Relaxed structures: Al0.0625Ga0.9375N/Al0.25Ga0.75N on GaN(0001)

Each layer is strained to the substrate's lattice, and an alloy is one quasirandom cell.

A superlattice of the two layers (Al8Ga40N48), relaxed in r2SCAN:
96
Lattice="6.364 0 0 -3.182 5.5114 0 0 0 30.8524" pbc="T T T"
N 3.183 1.837 0.603
N 1.589 4.592 0.596
N 0.001 1.841 0.656
N -1.587 4.592 0.653
Ga 1.599 0.923 1.273
Ga 4.768 0.914 1.263
Ga 0.008 3.679 1.278
Ga 3.176 3.672 1.262
N 1.594 0.92 3.226
N 4.771 0.917 3.219
N 0.003 3.677 3.229
N 3.179 3.674 3.222
Ga -0.001 1.836 3.854
Ga 3.183 1.837 3.861
Ga -1.591 4.593 3.858
Ga 1.591 4.595 3.864
N -0.002 1.836 5.808
N 3.182 1.835 5.818
N -1.59 4.594 5.816
N 1.589 4.594 5.82
Ga 3.182 3.674 6.447
Ga 1.587 0.92 6.455
Ga 4.775 0.92 6.458
Ga -0.001 3.67 6.455
N 1.554 0.939 8.416
N 4.807 0.939 8.418
N -0.002 3.633 8.416
N 3.181 3.673 8.397
Al -0.001 1.836 9.025
Ga 3.18 1.835 9.032
Ga -1.591 4.593 9.029
Ga 1.588 4.593 9.029
N -0.001 1.836 10.924
N 3.18 1.836 10.986
N -1.592 4.593 10.981
N 1.589 4.592 10.981
Ga 1.581 0.921 11.608
Ga 4.78 0.921 11.606
Ga -0.002 3.665 11.603
Ga 3.181 3.675 11.613
N 1.584 0.917 13.565
N 4.777 0.918 13.562
N -0.002 3.67 13.556
N 3.181 3.676 13.567
Ga -0.002 1.839 14.209
Ga 3.182 1.836 14.188
Ga -1.59 4.589 14.201
Ga 1.587 4.591 14.197
N 3.184 1.837 16.135
N -0.003 1.876 16.169
N -1.558 4.57 16.165
N 1.556 4.572 16.156
Ga 1.593 0.918 16.771
Ga 4.769 0.914 16.779
Al 0.002 3.675 16.77
Ga 3.178 3.673 16.779
N 1.629 0.939 18.72
N 4.738 0.899 18.739
N 0.037 3.696 18.664
N 3.148 3.653 18.742
Ga 0.001 1.844 19.314
Al 3.185 1.837 19.326
Ga -1.583 4.59 19.32
Al 1.587 4.591 19.313
N 3.183 1.834 21.221
N 1.587 4.593 21.209
N 0.001 1.84 21.259
N -1.585 4.594 21.269
Ga 1.594 0.923 21.892
Ga 4.773 0.915 21.879
Ga 0.008 3.675 21.893
Ga 3.176 3.674 21.867
N 4.81 0.936 23.841
N 0.003 3.635 23.846
N 3.18 3.677 23.819
N 1.555 0.939 23.852
Ga 3.185 1.838 24.447
Al -0.001 1.84 24.457
Ga -1.589 4.591 24.46
Ga 1.59 4.594 24.462
N 3.185 1.84 26.39
N -0.004 1.878 26.361
N -1.559 4.571 26.419
N 1.558 4.575 26.413
Ga 1.586 0.924 27.008
Ga 4.777 0.921 27.021
Al 0.002 3.67 27.008
Ga 3.179 3.675 27.031
N 0.038 3.693 28.903
N 1.626 0.941 28.959
N 4.74 0.9 28.981
N 3.148 3.654 28.987
Ga 0.001 1.845 29.562
Al 3.185 1.838 29.564
Ga -1.583 4.59 29.557
Al 1.587 4.591 29.552
